Relaxed structures from a DFT study of P substituting for Ti at the (113) twin boundary in C54 TiSi2

They can include metastable forms and reference structures, such as a clean host or a free molecule. Learned potentials proposed many of the starting structures, and made any amorphous part.

A periodic cell (1 P, 96 Si and 47 Ti atoms), relaxed in r2SCAN with the first 20 atoms held:
144
Lattice="9.5151 0 0 3.6002 7.5218 0 0 0 28.5201" pbc="T T T"
Si 4.846 6.03 0.62
Si 9.604 6.03 0.62
Si 2.332 2.714 0.798
Si 7.089 2.714 0.798
Si 7.17 7.119 0.988
Si 11.927 7.119 0.988
Ti 4.736 3.611 1.325
Ti 9.494 3.611 1.325
Ti 1.089 0.76 1.959
Ti 5.847 0.76 1.959
Si 5.851 3.106 26.731
Si 10.609 3.106 26.731
Si 4.641 5.986 26.879
Si 9.398 5.986 26.879
Ti 3.598 1.864 27.319
Ti 8.355 1.864 27.319
Si 1.187 0.91 28.019
Si 5.945 0.91 28.019
Ti 2.397 4.916 28.019
Ti 7.155 4.916 28.019
Si 2.353 4.868 2.136
Si 7.112 4.868 2.135
Si 3.527 1.898 2.764
Si 8.284 1.897 2.764
Si 4.799 5.925 3.015
Si 9.56 5.923 3.016
Si 5.932 3.077 3.511
Si 10.689 3.077 3.513
Ti 7.149 7.057 3.667
Ti 11.907 7.055 3.673
Ti 3.539 4.164 4.312
Ti 8.298 4.163 4.312
Si 1.141 0.72 4.497
Si 5.898 0.722 4.494
Si 5.94 5.326 5.125
Si 10.696 5.324 5.132
Si 3.59 1.816 5.273
Si 8.349 1.816 5.271
Si 3.613 6.43 5.847
Si 8.37 6.436 5.836
Ti 5.955 2.963 6.053
Ti 10.714 2.959 6.059
Ti 2.366 0.062 6.638
Ti 7.124 0.061 6.628
Si 3.551 4.12 6.859
Si 8.32 4.128 6.856
Si 4.725 1.212 7.426
Si 9.479 1.206 7.428
Si 5.994 5.224 7.608
Si 10.769 5.224 7.634
Si 2.428 2.317 8.193
Si 7.19 2.312 8.177
Ti 3.599 6.372 8.398
Ti 8.367 6.384 8.379
Ti 4.785 3.458 8.992
Ti 9.537 3.472 9.02
Si 2.359 0.006 9.182
Si 7.113 0.011 9.174
Si 2.359 4.638 9.845
Si 7.178 4.611 9.754
Si 4.824 1.076 9.946
Si 9.594 1.067 9.935
Si 4.844 5.722 10.516
Si 9.617 5.77 10.537
Ti 7.149 2.248 10.723
Ti 2.402 2.28 10.749
Ti 11.998 6.808 11.305
Ti 7.144 6.851 11.323
Si 9.54 3.3 11.512
Si 4.753 3.442 11.556
Si 6.012 0.249 12.11
Si 1.242 0.47 12.185
Si 7.046 4.413 12.214
Si 2.709 4.388 12.514
Si 8.453 1.435 12.637
Si 3.828 1.518 12.63
Ti 4.947 5.656 13.077
P 9.118 4.54 13.458
Ti 6.024 2.568 13.744
Ti 10.712 2.621 13.768
Si 8.024 6.591 13.757
Si 12.111 6.58 13.764
Si 8.301 1.446 14.896
Si 3.442 1.496 14.876
Si 1.236 0.241 15.136
Si 6.053 4.762 15.11
Si 10.784 4.866 15.065
Si 5.961 0.387 15.342
Ti 3.601 3.909 15.529
Ti 8.381 3.827 15.689
Ti 7.19 6.768 16.181
Ti 11.962 6.755 16.221
Si 5.964 2.637 16.404
Si 10.728 2.611 16.372
Si 4.78 5.611 17.017
Si 9.535 5.644 17.008
Si 3.535 1.586 17.268
Si 8.281 1.564 17.294
Si 2.376 4.443 17.73
Si 7.121 4.46 17.79
Ti 1.187 0.447 17.916
Ti 5.932 0.46 17.962
Ti 4.778 3.349 18.569
Ti 9.544 3.353 18.551
Si 7.2 6.795 18.748
Si 11.959 6.788 18.757
Si 2.392 2.191 19.376
Si 7.149 2.203 19.394
Si 4.749 5.705 19.52
Si 9.499 5.706 19.535
Si 4.723 1.091 20.115
Si 9.488 1.081 20.093
Ti 2.389 4.56 20.294
Ti 7.147 4.565 20.318
Ti 5.976 7.462 20.891
Ti 10.735 7.465 20.893
Si 4.794 3.404 21.111
Si 9.55 3.4 21.102
Si 3.625 6.312 21.681
Si 8.384 6.317 21.689
Si 2.35 2.304 21.877
Si 7.11 2.303 21.884
Si 5.931 5.207 22.441
Si 10.691 5.201 22.432
Ti 9.519 1.147 22.644
Ti 4.761 1.15 22.654
Ti 3.578 4.063 23.257
Ti 8.338 4.063 23.257
Si 6.015 7.514 23.438
Si 10.773 7.511 23.437
Si 5.984 2.9 24.067
Si 10.741 2.897 24.062
Si 3.56 6.434 24.2
Si 8.316 6.432 24.204
Si 3.536 1.799 24.782
Si 8.295 1.798 24.778
Ti 5.99 5.249 24.974
Ti 10.749 5.248 24.971
Ti 1.189 0.696 25.585
Ti 5.947 0.696 25.584
Si 3.611 4.06 25.828
Si 8.368 4.058 25.827
Si 7.148 7.055 26.371
Si 11.907 7.055 26.368

A slab (1 P, 96 Si and 47 Ti atoms), relaxed in r2SCAN with the first 20 atoms held:
144
Lattice="9.5151 0 0 3.6002 7.5218 0 0 0 40.75" pbc="T T F"
Si 5.832 3.123 18.405
Si 10.589 3.123 18.405
Si 4.633 6.003 18.535
Si 9.391 6.003 18.535
Ti 3.577 1.875 18.972
Ti 8.335 1.875 18.972
Si 1.158 0.936 19.682
Si 5.915 0.936 19.682
Ti 2.395 4.929 19.682
Ti 7.152 4.929 19.682
Si 4.847 6.037 20.796
Si 9.605 6.037 20.796
Si 2.337 2.722 20.983
Si 7.095 2.722 20.983
Si 7.171 7.128 21.169
Si 11.928 7.128 21.169
Ti 4.743 3.61 21.492
Ti 9.501 3.61 21.492
Ti 1.103 0.764 22.145
Ti 5.861 0.764 22.145
Si 3.621 1.437 6.501
Si 8.38 1.437 6.5
Si 5.986 4.774 6.723
Si 10.744 4.774 6.723
Si 1.207 0.368 7.071
Si 5.965 0.368 7.071
Ti 3.626 3.853 7.304
Ti 8.383 3.852 7.304
Si 5.994 2.652 7.944
Si 10.752 2.652 7.944
Ti 7.216 6.765 7.854
Ti 11.974 6.765 7.854
Si 4.798 5.711 8.593
Si 9.555 5.711 8.593
Si 3.583 1.589 8.893
Si 8.34 1.589 8.893
Si 2.404 4.487 9.411
Si 7.162 4.486 9.411
Ti 1.212 0.486 9.662
Ti 5.97 0.486 9.661
Ti 4.811 3.352 10.214
Ti 9.569 3.352 10.214
Si 7.216 6.82 10.404
Si 11.974 6.82 10.404
Si 2.438 2.229 11.027
Si 7.195 2.229 11.027
Si 4.76 5.723 11.157
Si 9.518 5.723 11.157
Si 4.736 1.112 11.78
Si 9.494 1.112 11.78
Ti 2.406 4.582 11.96
Ti 7.164 4.582 11.96
Ti 5.988 7.486 12.543
Ti 10.745 7.487 12.543
Si 4.803 3.428 12.766
Si 9.56 3.428 12.766
Si 3.641 6.334 13.338
Si 8.398 6.334 13.338
Si 2.361 2.324 13.533
Si 7.119 2.324 13.534
Si 5.945 5.223 14.09
Si 10.703 5.223 14.091
Ti 4.767 1.169 14.316
Ti 9.525 1.169 14.316
Ti 3.588 4.081 14.92
Ti 8.346 4.081 14.92
Si 2.418 0.014 15.095
Si 7.175 0.014 15.095
Si 5.989 2.917 15.718
Si 10.747 2.917 15.717
Si 3.559 6.45 15.858
Si 8.317 6.45 15.858
Si 3.535 1.816 16.439
Si 8.293 1.816 16.439
Ti 5.987 5.264 16.627
Ti 10.745 5.264 16.628
Ti 1.188 0.714 17.243
Ti 5.945 0.714 17.244
Si 3.605 4.074 17.487
Si 8.362 4.074 17.487
Si 7.144 7.067 18.029
Si 11.901 7.067 18.029
Si 2.36 4.873 22.314
Si 7.116 4.874 22.313
Si 3.532 1.903 22.946
Si 8.289 1.901 22.944
Si 4.798 5.928 23.192
Si 9.556 5.929 23.192
Si 5.937 3.078 23.689
Si 10.696 3.076 23.691
Ti 7.148 7.06 23.848
Ti 11.906 7.059 23.852
Ti 3.539 4.166 24.489
Ti 8.296 4.167 24.485
Si 1.136 0.719 24.681
Si 5.892 0.723 24.677
Si 5.934 5.323 25.295
Si 10.691 5.323 25.301
Si 8.344 1.819 25.449
Si 3.581 1.815 25.454
Si 3.604 6.432 26.028
Si 8.362 6.434 26.021
Ti 5.945 2.956 26.236
Ti 10.701 2.958 26.243
Ti 2.353 0.061 26.827
Ti 7.112 0.068 26.812
Si 3.541 4.114 27.033
Si 8.293 4.121 27.019
Si 4.71 1.204 27.602
Si 9.468 1.209 27.606
Si 5.971 5.219 27.772
Si 10.751 5.235 27.78
Si 2.411 2.315 28.387
Si 7.166 2.31 28.389
Ti 3.587 6.378 28.57
Ti 8.339 6.373 28.57
Ti 9.531 3.477 29.132
Ti 4.754 3.467 29.176
Si 10.674 7.514 29.346
Si 5.96 7.514 29.395
Si 7.103 4.591 29.912
Si 2.355 4.624 29.956
Si 4.778 1.083 30.113
Si 9.511 1.138 30.114
Si 4.815 5.678 30.693
Si 9.552 5.719 30.724
Ti 7.161 2.204 30.965
Ti 2.409 2.255 30.951
Ti 11.891 6.901 31.468
Si 9.361 3.436 31.607
Ti 7.131 6.87 31.619
Si 4.701 3.407 31.766
Si 1.177 0.319 32.071
Si 5.723 0.485 32.304
Si 7.224 4.362 32.334
Si 2.634 4.593 32.447
Si 3.78 1.655 33.181
Ti 4.82 5.663 33.246
P 10.736 3.074 33.311
Ti 9.617 5.629 33.296
Si 7.686 0.927 33.462
Ti 5.976 2.759 33.838
Si 11.999 6.272 34.196
Si 7.158 5.456 34.324

A slab (1 P, 96 Si and 47 Ti atoms), relaxed in r2SCAN with the first 20 atoms held:
144
Lattice="9.5151 0 0 3.6002 7.5218 0 0 0 40.75" pbc="T T F"
Si 5.832 3.123 18.405
Si 10.589 3.123 18.405
Si 4.633 6.003 18.535
Si 9.391 6.003 18.535
Ti 3.577 1.875 18.972
Ti 8.335 1.875 18.972
Si 1.158 0.936 19.682
Si 5.915 0.936 19.682
Ti 2.395 4.929 19.682
Ti 7.152 4.929 19.682
Si 4.847 6.037 20.796
Si 9.605 6.037 20.796
Si 2.337 2.722 20.983
Si 7.095 2.722 20.983
Si 7.171 7.128 21.169
Si 11.928 7.128 21.169
Ti 4.743 3.61 21.492
Ti 9.501 3.61 21.492
Ti 1.103 0.764 22.145
Ti 5.861 0.764 22.145
Si 3.617 1.437 6.501
Si 8.374 1.437 6.501
Si 5.987 4.774 6.723
Si 10.744 4.774 6.722
Si 1.205 0.368 7.07
Si 5.963 0.368 7.07
Ti 3.626 3.853 7.303
Ti 8.384 3.853 7.303
Si 5.995 2.652 7.943
Si 10.752 2.652 7.944
Ti 7.216 6.765 7.853
Ti 11.974 6.765 7.853
Si 4.798 5.711 8.592
Si 9.556 5.711 8.592
Si 3.582 1.589 8.893
Si 8.34 1.589 8.893
Si 2.404 4.487 9.41
Si 7.162 4.487 9.41
Ti 1.212 0.486 9.661
Ti 5.97 0.486 9.661
Ti 4.811 3.352 10.213
Ti 9.569 3.352 10.213
Si 7.216 6.82 10.403
Si 11.974 6.82 10.403
Si 2.438 2.229 11.026
Si 7.195 2.229 11.026
Si 4.76 5.723 11.156
Si 9.518 5.723 11.156
Si 4.736 1.112 11.779
Si 9.494 1.112 11.779
Ti 2.406 4.582 11.959
Ti 7.164 4.582 11.959
Ti 5.988 7.487 12.543
Ti 10.745 7.487 12.543
Si 4.803 3.428 12.765
Si 9.56 3.428 12.765
Si 3.641 6.334 13.337
Si 8.398 6.334 13.337
Si 2.361 2.324 13.533
Si 7.119 2.324 13.533
Si 5.946 5.223 14.09
Si 10.703 5.223 14.09
Ti 4.767 1.169 14.315
Ti 9.525 1.169 14.315
Ti 3.588 4.081 14.92
Ti 8.346 4.081 14.92
Si 2.418 0.014 15.095
Si 7.175 0.014 15.095
Si 5.989 2.917 15.717
Si 10.747 2.917 15.717
Si 8.317 6.45 15.858
Si 3.559 6.45 15.858
Si 3.535 1.816 16.439
Si 8.293 1.816 16.439
Ti 5.987 5.264 16.627
Ti 10.745 5.264 16.627
Ti 1.188 0.714 17.243
Ti 5.945 0.714 17.243
Si 3.605 4.074 17.487
Si 8.362 4.074 17.487
Si 7.144 7.067 18.028
Si 11.901 7.067 18.029
Si 2.36 4.874 22.314
Si 7.116 4.873 22.315
Si 3.533 1.9 22.944
Si 8.287 1.905 22.948
Si 4.799 5.928 23.196
Si 9.554 5.928 23.191
Si 5.936 3.079 23.692
Si 10.692 3.08 23.686
Ti 11.906 7.061 23.849
Ti 7.148 7.059 23.851
Ti 3.537 4.167 24.49
Ti 8.294 4.167 24.492
Si 1.133 0.722 24.678
Si 5.893 0.721 24.681
Si 5.934 5.327 25.313
Si 10.693 5.326 25.293
Si 3.58 1.816 25.448
Si 8.348 1.816 25.458
Si 3.601 6.441 26.027
Si 8.363 6.429 26.025
Ti 5.944 2.957 26.239
Ti 10.7 2.964 26.23
Ti 2.351 0.062 26.818
Ti 7.114 0.07 26.824
Si 3.548 4.125 27.026
Si 8.288 4.12 27.032
Si 4.72 1.189 27.597
Si 9.463 1.221 27.63
Si 5.994 5.222 27.806
Si 10.726 5.235 27.765
Si 2.415 2.312 28.351
Si 7.168 2.304 28.403
Ti 3.591 6.386 28.575
Ti 8.351 6.358 28.58
Ti 4.753 3.469 29.161
Ti 9.522 3.481 29.158
Si 2.322 0.003 29.366
Si 10.701 7.495 29.387
Si 2.329 4.631 29.889
Si 7.133 4.598 30.008
Si 4.732 1.091 30.063
Si 9.58 1.115 30.186
Si 4.78 5.736 30.72
Si 9.556 5.703 30.756
Ti 2.435 2.251 30.898
Ti 7.158 2.229 30.971
Si 9.639 3.436 31.641
Ti 7.092 6.879 31.557
Ti 11.93 6.911 31.599
Si 4.821 3.321 31.756
Si 5.888 0.226 32.031
Si 2.664 4.415 32.232
Si 1.143 0.617 32.421
Si 6.958 4.437 32.588
Si 3.573 1.816 33.244
Ti 4.683 5.712 33.221
Si 8.612 2.104 33.287
Ti 6.195 2.213 33.666
Ti 10.888 2.997 33.805
Si 8.079 7.197 33.932
P 10.343 7.322 34.249
Si 11.766 5.504 34.256

A slab (96 Si and 48 Ti atoms), relaxed in r2SCAN with the first 20 atoms held:
144
Lattice="9.5151 0 0 3.6002 7.5218 0 0 0 40.75" pbc="T T F"
Si 5.832 3.123 18.405
Si 10.589 3.123 18.405
Si 4.633 6.003 18.535
Si 9.391 6.003 18.535
Ti 3.577 1.875 18.972
Ti 8.335 1.875 18.972
Si 1.158 0.936 19.682
Si 5.915 0.936 19.682
Ti 2.395 4.929 19.682
Ti 7.152 4.929 19.682
Si 4.847 6.037 20.796
Si 9.605 6.037 20.796
Si 2.337 2.722 20.983
Si 7.095 2.722 20.983
Si 7.171 7.128 21.169
Si 11.928 7.128 21.169
Ti 4.743 3.61 21.492
Ti 9.501 3.61 21.492
Ti 1.103 0.764 22.145
Ti 5.861 0.764 22.145
Si 3.618 1.437 6.501
Si 8.376 1.437 6.501
Si 5.987 4.774 6.723
Si 10.745 4.774 6.723
Si 1.206 0.368 7.07
Si 5.963 0.368 7.071
Ti 3.626 3.853 7.304
Ti 8.384 3.853 7.304
Si 5.995 2.652 7.944
Si 10.753 2.652 7.944
Ti 7.217 6.765 7.853
Ti 11.974 6.765 7.853
Si 4.798 5.711 8.593
Si 9.556 5.711 8.593
Si 3.583 1.589 8.893
Si 8.341 1.589 8.893
Si 2.405 4.487 9.41
Si 7.162 4.487 9.41
Ti 1.213 0.486 9.661
Ti 5.97 0.486 9.661
Ti 4.812 3.352 10.214
Ti 9.57 3.352 10.214
Si 7.217 6.82 10.404
Si 11.974 6.82 10.404
Si 2.438 2.229 11.026
Si 7.196 2.229 11.026
Si 4.761 5.723 11.156
Si 9.518 5.723 11.156
Si 4.737 1.112 11.78
Si 9.494 1.112 11.78
Ti 2.407 4.582 11.959
Ti 7.164 4.583 11.96
Ti 5.988 7.487 12.543
Ti 10.746 7.487 12.543
Si 4.803 3.428 12.766
Si 9.561 3.428 12.766
Si 3.641 6.334 13.338
Si 8.399 6.334 13.337
Si 2.361 2.324 13.533
Si 7.119 2.324 13.533
Si 5.946 5.223 14.09
Si 10.704 5.223 14.09
Ti 4.768 1.169 14.316
Ti 9.525 1.169 14.316
Ti 3.589 4.081 14.92
Ti 8.346 4.081 14.92
Si 2.418 0.014 15.095
Si 7.176 0.014 15.095
Si 5.99 2.917 15.717
Si 10.747 2.917 15.717
Si 8.317 6.45 15.858
Si 3.559 6.45 15.858
Si 3.535 1.816 16.439
Si 8.293 1.815 16.439
Ti 5.987 5.264 16.628
Ti 10.745 5.264 16.628
Ti 1.188 0.714 17.243
Ti 5.945 0.714 17.243
Si 3.604 4.074 17.487
Si 8.363 4.074 17.487
Si 7.144 7.067 18.028
Si 11.901 7.067 18.029
Si 2.36 4.874 22.314
Si 7.115 4.873 22.314
Si 3.532 1.901 22.945
Si 8.288 1.905 22.948
Si 4.799 5.928 23.196
Si 9.552 5.93 23.191
Si 5.935 3.08 23.694
Si 10.693 3.08 23.685
Ti 7.146 7.059 23.85
Ti 11.906 7.062 23.85
Ti 3.537 4.167 24.489
Ti 8.293 4.167 24.491
Si 1.133 0.722 24.683
Si 5.891 0.723 24.676
Si 5.93 5.328 25.317
Si 10.695 5.323 25.288
Si 3.584 1.814 25.453
Si 8.347 1.821 25.46
Si 3.602 6.438 26.028
Si 8.36 6.433 26.018
Ti 5.943 2.958 26.243
Ti 10.702 2.961 26.226
Ti 2.354 0.06 26.831
Ti 7.108 0.075 26.813
Si 3.542 4.119 27.025
Si 8.29 4.122 27.03
Si 4.715 1.206 27.617
Si 9.46 1.222 27.628
Si 6.001 5.229 27.818
Si 10.71 5.234 27.758
Si 2.408 2.305 28.351
Si 7.162 2.317 28.418
Ti 3.592 6.38 28.578
Ti 8.356 6.373 28.564
Ti 4.767 3.466 29.154
Ti 9.498 3.48 29.165
Si 5.965 7.508 29.396
Si 10.689 7.51 29.352
Si 2.325 4.586 29.849
Si 7.155 4.635 30.024
Si 4.813 1.095 30.142
Si 9.567 1.124 30.181
Si 4.831 5.731 30.71
Si 9.548 5.718 30.735
Ti 2.4 2.215 30.887
Ti 7.178 2.282 31.022
Ti 11.98 6.78 31.413
Si 9.633 3.401 31.634
Si 4.788 3.338 31.708
Ti 7.138 6.957 31.666
Si 6.071 0.248 32.114
Si 2.636 4.344 32.195
Si 1.078 0.622 32.496
Si 6.866 4.611 32.608
Si 3.509 1.723 33.179
Ti 4.53 5.711 33.188
Si 8.353 3.021 33.607
Ti 8.047 0.543 33.731
Ti 5.915 2.539 33.764
Ti 10.852 2.971 33.812
Si 11.458 5.543 34.028
Si 4.967 0.103 34.159
